Relaxed surfaces of TeAsBi4O4 (Cmmm)

Miller indices refer to the conventional cell with roughly a = 12.5 Å, b = 5.6 Å, c = 5.6 Å. A slab's termination, or an adsorbate's site, needn't be the most stable one. Unless it was free, the lattice is the bulk crystal's, which may come from another functional.

A (201) slab (6 As, 24 Bi, 24 O and 6 Te atoms, net moment 0.7 μB), relaxed in r2SCAN with the first 22 atoms held:
60
Lattice="8.9486 0 0 3.4191 10.5212 0 0 0 27.0692" pbc="T T F"
As 2.153 5.116 11.433
As 3.863 10.377 11.433
Bi 5.285 4.099 12.255
Bi 6.994 9.359 12.255
O 6.621 2.211 12.476
O 7.475 4.841 12.476
O 8.33 7.471 12.476
O 9.185 10.101 12.476
Bi 8.811 2.953 12.723
Bi 10.521 8.213 12.723
Te 3.006 1.931 13.535
Te 4.716 7.192 13.535
Bi 6.149 0.91 14.346
Bi 7.859 6.17 14.346
O 8.34 1.652 14.593
O 9.195 4.282 14.593
O 10.05 6.912 14.593
O 10.905 9.543 14.593
Bi 2.437 5.024 14.814
Bi 4.147 10.285 14.814
As 5.568 4.007 15.636
As 7.278 9.267 15.636
As 6.781 1.583 7.66
O 2.319 0.63 8.421
O 3.173 3.361 8.404
O 3.94 5.941 8.445
O 4.998 8.529 8.412
Bi 5.23 4.026 8.545
Bi 1.954 5.221 8.624
Bi 6.983 9.392 8.586
Bi 3.646 10.296 8.565
Te 8.431 3.029 9.082
Te 10.195 8.311 9.22
Bi 2.724 1.994 10.106
Bi 4.435 7.246 10.137
O 4.093 0.129 10.364
O 4.93 2.823 10.389
O 5.809 5.42 10.42
O 6.72 8.057 10.384
Bi 6.34 0.848 10.588
Bi 7.995 6.142 10.722
Bi 10.385 8.242 16.347
Bi 8.621 3.014 16.481
O 3.623 8.963 16.65
O 1.082 1.04 16.68
O 1.919 3.733 16.706
O 2.711 6.327 16.685
Bi 4.996 7.138 16.932
Bi 3.289 1.868 16.963
Te 8.185 6.073 17.849
Te 6.529 0.834 17.987
Bi 7.477 9.163 18.446
Bi 5.785 4.087 18.504
Bi 2.449 4.992 18.484
Bi 4.201 10.357 18.524
O 3.693 3.232 18.648
O 5.492 8.442 18.624
O 2.839 0.502 18.665
O 4.434 5.855 18.657
As 8.18 2.28 19.409

A (201) slab (3 As, 12 Bi, 12 O and 3 Te atoms), relaxed in r2SCAN with the first 10 atoms held:
30
Lattice="5.5314 0 0 -2.7657 8.5105 0 0 0 26.2467" pbc="T T F"
Bi 0 0.168 11.433
O 1.383 2.022 11.654
O 4.149 2.022 11.654
Bi 0 3.877 11.9
Te 0 7.182 12.712
Bi 2.766 1.976 13.524
O 1.383 3.83 13.77
O 4.149 3.83 13.77
Bi 2.766 5.685 13.991
As 0 0.467 14.814
O -1.415 6.775 7.613
O 1.415 6.775 7.613
Bi 2.766 5.058 7.67
Bi 2.766 8.501 7.835
Te 0 3.344 8.279
Bi 0 6.765 9.335
O 1.337 0.078 9.583
O 4.194 0.078 9.583
Bi 2.766 2.257 9.878
As 2.766 5.07 10.461
Bi 0 3.708 15.669
O -1.418 5.572 15.863
O 1.418 5.572 15.863
Bi 0 7.414 16.134
Bi 0 0.599 17.655
Te 2.766 2.5 17.674
Bi 2.766 5.712 17.709
O -1.377 7.399 17.84
O 1.377 7.399 17.84
As 0 3.41 18.602

A (401) slab (4 As, 16 Bi, 16 O and 4 Te atoms, net moment 0.4 μB), relaxed in r2SCAN with the first 15 atoms held:
40
Lattice="5.5314 0 0 -2.7657 12.8105 0 0 0 25.3115" pbc="T T F"
O -1.383 12.361 10.715
O 1.383 12.361 10.715
Bi 2.766 10.537 11.115
As 2.766 7.157 11.418
Bi 2.766 3.776 11.722
O 1.383 1.953 12.121
O 4.149 1.953 12.121
Bi 2.766 0.12 12.497
Te 0 9.542 12.815
Bi 0 6.154 13.132
O 1.383 4.321 13.508
O 4.149 4.321 13.508
Bi 0 2.497 13.907
As 2.766 11.928 14.211
Bi 2.766 8.548 14.514
Te 0 0.983 7.227
Bi 2.766 9.258 7.745
As 2.766 1.931 8.081
O -1.429 7.598 8.087
O 1.429 7.598 8.087
Bi 2.766 5.992 8.83
Bi 0 12.105 8.959
O -1.438 9.944 9.353
O 1.438 9.944 9.353
Bi 0 8.177 9.724
Te 0 4.645 9.937
Bi 0 1.441 10.362
O -1.385 6.746 14.927
O 1.385 6.746 14.927
Bi 2.766 4.628 15.368
Te 2.766 1.579 15.63
Bi 0 10.854 15.901
O -1.442 9.139 16.294
O 1.442 9.139 16.294
Bi 0 6.791 16.585
As 0 4.086 16.748
Bi 0 0.292 16.78
O -1.427 11.504 17.539
O 1.427 11.504 17.539
Bi 2.766 9.858 17.875

A (311) slab (4 As, 16 Bi, 16 O and 4 Te atoms), relaxed in r2SCAN with the first 20 atoms held:
40
Lattice="7.8202 0 0 -1.9516 8.7332 0 0 0 24.61" pbc="T T F"
O 0.003 3.248 10.137
O 3.9 3.257 10.127
Bi -0.005 1.001 10.73
Bi 3.905 1.013 10.741
As -0.002 6.962 10.856
Te 3.908 6.962 10.856
Bi 1.952 4.19 10.983
Bi 5.862 4.178 10.972
O 1.944 1.944 11.576
O 5.867 1.935 11.586
O -0.013 0.631 13.024
O 3.911 0.622 13.034
Bi 1.952 7.108 13.627
Bi 5.862 7.12 13.638
Te -0.005 4.336 13.754
As 3.905 4.336 13.754
Bi 1.949 1.552 13.869
Bi 5.859 1.564 13.88
O 0.003 8.042 14.483
O 3.9 8.051 14.473
O -0.089 5.912 7.377
O 3.952 5.881 7.381
Te 1.821 0.976 7.576
As 6.99 0.794 7.699
Bi -0.024 3.754 7.894
Bi 3.855 3.868 7.873
Bi 5.666 6.879 8.302
Bi 1.465 6.919 8.433
O 5.84 4.319 8.738
O 1.935 4.625 8.739
O 1.969 6.674 15.871
O 5.883 6.979 15.872
Bi 2.438 4.38 16.177
Bi 6.057 4.42 16.308
Bi 0.048 7.431 16.737
Bi 3.927 7.545 16.716
As 6.685 1.771 16.911
Te 4.034 1.589 17.034
O -0.049 5.418 17.229
O 3.992 5.387 17.233

A (011) slab (6 As, 24 Bi, 24 O and 6 Te atoms), relaxed in r2SCAN:
60
Lattice="7.8202 0 0 0 12.9412 0 0 0 24.2491" pbc="T T F"
O 3.714 3.317 7.046
O 3.714 9.624 7.046
O 0.108 3.196 7.115
Te 5.85 6.471 7.1
O 0.108 9.745 7.115
Bi 6.186 1.836 7.268
Bi 2.046 2.026 7.267
Bi 2.046 10.915 7.267
Bi 6.186 11.105 7.268
As 1.956 6.471 8.344
As 7.739 0 8.641
Bi 4.135 4.563 8.708
Bi 4.135 8.378 8.708
Te 3.923 0 8.859
O 5.893 3.029 8.983
Bi 7.802 4.329 9.033
Bi 7.802 8.612 9.033
O 5.893 9.912 8.983
O 1.836 2.994 9.158
O 1.836 9.947 9.158
Te 1.962 6.471 10.965
Bi 1.955 2.047 11.226
O 0.052 3.226 11.17
O 3.888 3.176 11.191
As 5.618 6.471 11.22
O 0.052 9.715 11.17
O 3.888 9.765 11.191
Bi 1.955 10.894 11.226
Bi 5.656 1.859 11.356
Bi 5.656 11.082 11.356
Bi 4.112 4.611 12.893
Bi 4.112 8.33 12.893
As 4.149 0 13.029
Bi 7.812 4.423 13.023
Bi 7.812 8.518 13.023
O 1.895 3.244 13.079
O 5.879 3.294 13.058
O 5.879 9.647 13.058
O 1.895 9.697 13.079
Te 7.805 0 13.284
O 0.111 3.477 15.091
O 0.111 9.465 15.091
Bi 1.965 2.141 15.216
Bi 1.965 10.8 15.216
O 3.874 3.442 15.266
O 3.874 9.499 15.266
Te 5.844 6.471 15.39
Bi 5.632 1.907 15.541
Bi 5.632 11.034 15.541
As 2.029 6.471 15.608
As 7.811 0 15.906
Bi 7.722 4.445 16.982
Bi 3.581 4.634 16.981
Bi 3.581 8.307 16.981
Bi 7.722 8.497 16.982
Te 3.917 0 17.149
O 1.839 3.274 17.134
O 1.839 9.667 17.134
O 6.053 3.153 17.203
O 6.053 9.788 17.203
